Relaxed crystal structures

BaBi2O6 (P-31m), relaxed in r2SCAN+rVV10:
{"group": "P-31m", "cell": {"a": 5.592, "c": 5.719}, "sites": [["Ba", "1a", 0, 0, 0], ["Bi", "2d", "1/3", "2/3", 0.5], ["O", "6k", 0.3806, 0, 0.2928]]}

BaTi(BO3)2 (R-3), relaxed in r2SCAN+rVV10:
{"group": "R-3", "cell": {"a": 5.038, "c": 16.165}, "sites": [["Ba", "3a", 0, 0, 0], ["Ti", "3b", 0, 0, 0.5], ["B", "6c", 0, 0, 0.235], ["O", "18f", 0.1962, -0.1137, 0.2378]]}

BaPb(BO3)2 (R-3), relaxed in r2SCAN+rVV10:
{"group": "R-3", "cell": {"a": 5.101, "c": 18.046}, "sites": [["Ba", "3a", 0, 0, 0], ["Pb", "3b", 0, 0, 0.5], ["B", "6c", 0, 0, 0.2333], ["O", "18f", 0.2448, -0.044, 0.2373]]}

BaPd(BO3)2 (R-3), relaxed in r2SCAN+rVV10:
{"group": "R-3", "cell": {"a": 4.891, "c": 17.783}, "sites": [["Ba", "3a", 0, 0, 0], ["Pd", "3b", 0, 0, 0.5], ["B", "6c", 0, 0, 0.2248], ["O", "18f", 0.2536, -0.0473, 0.2314]]}

BaU2O7 (I4/mmm), relaxed in r2SCAN+rVV10:
{"group": "I4/mmm", "cell": {"a": 4.273, "c": 15.792}, "sites": [["Ba", "2b", 0, 0, 0.5], ["U", "4e", 0, 0, 0.1387], ["O", "2a", 0, 0, 0], ["O", "4e", 0, 0, 0.2543], ["O", "8g", 0, 0.5, 0.1146]]}

BaGeTeO6 (P312), relaxed in r2SCAN+rVV10:
{"group": "P312", "cell": {"a": 5.098, "c": 5.809}, "sites": [["Ba", "1a", 0, 0, 0], ["Ge", "1d", "1/3", "2/3", 0.5], ["Te", "1f", "2/3", "1/3", 0.5], ["O", "6l", 0.3845, -0.0041, 0.3131]]}

BaGePoO6 (P312), relaxed in r2SCAN+rVV10:
{"group": "P312", "cell": {"a": 5.247, "c": 5.793}, "sites": [["Ba", "1a", 0, 0, 0], ["Ge", "1d", "1/3", "2/3", 0.5], ["Po", "1f", "2/3", "1/3", 0.5], ["O", "6l", 0.3757, -0.0196, 0.3067]]}

BaSnPoO6 (P312), relaxed in r2SCAN+rVV10:
{"group": "P312", "cell": {"a": 5.476, "c": 5.733}, "sites": [["Ba", "1a", 0, 0, 0], ["Sn", "1d", "1/3", "2/3", 0.5], ["Po", "1f", "2/3", "1/3", 0.5], ["O", "6l", 0.3843, 0.0032, 0.2981]]}

BaNiPoO6 (P312), relaxed in r2SCAN+rVV10:
{"group": "P312", "cell": {"a": 5.171, "c": 5.808}, "sites": [["Ba", "1a", 0, 0, 0], ["Ni", "1d", "1/3", "2/3", 0.5], ["Po", "1f", "2/3", "1/3", 0.5], ["O", "6l", 0.3658, -0.0265, 0.31]]}

BaV2O6 (P-31m), relaxed in r2SCAN+rVV10:
{"group": "P-31m", "cell": {"a": 5.016, "c": 5.538}, "sites": [["Ba", "1a", 0, 0, 0], ["V", "2d", "1/3", "2/3", 0.5], ["O", "6k", 0.4241, 0, 0.3005]]}
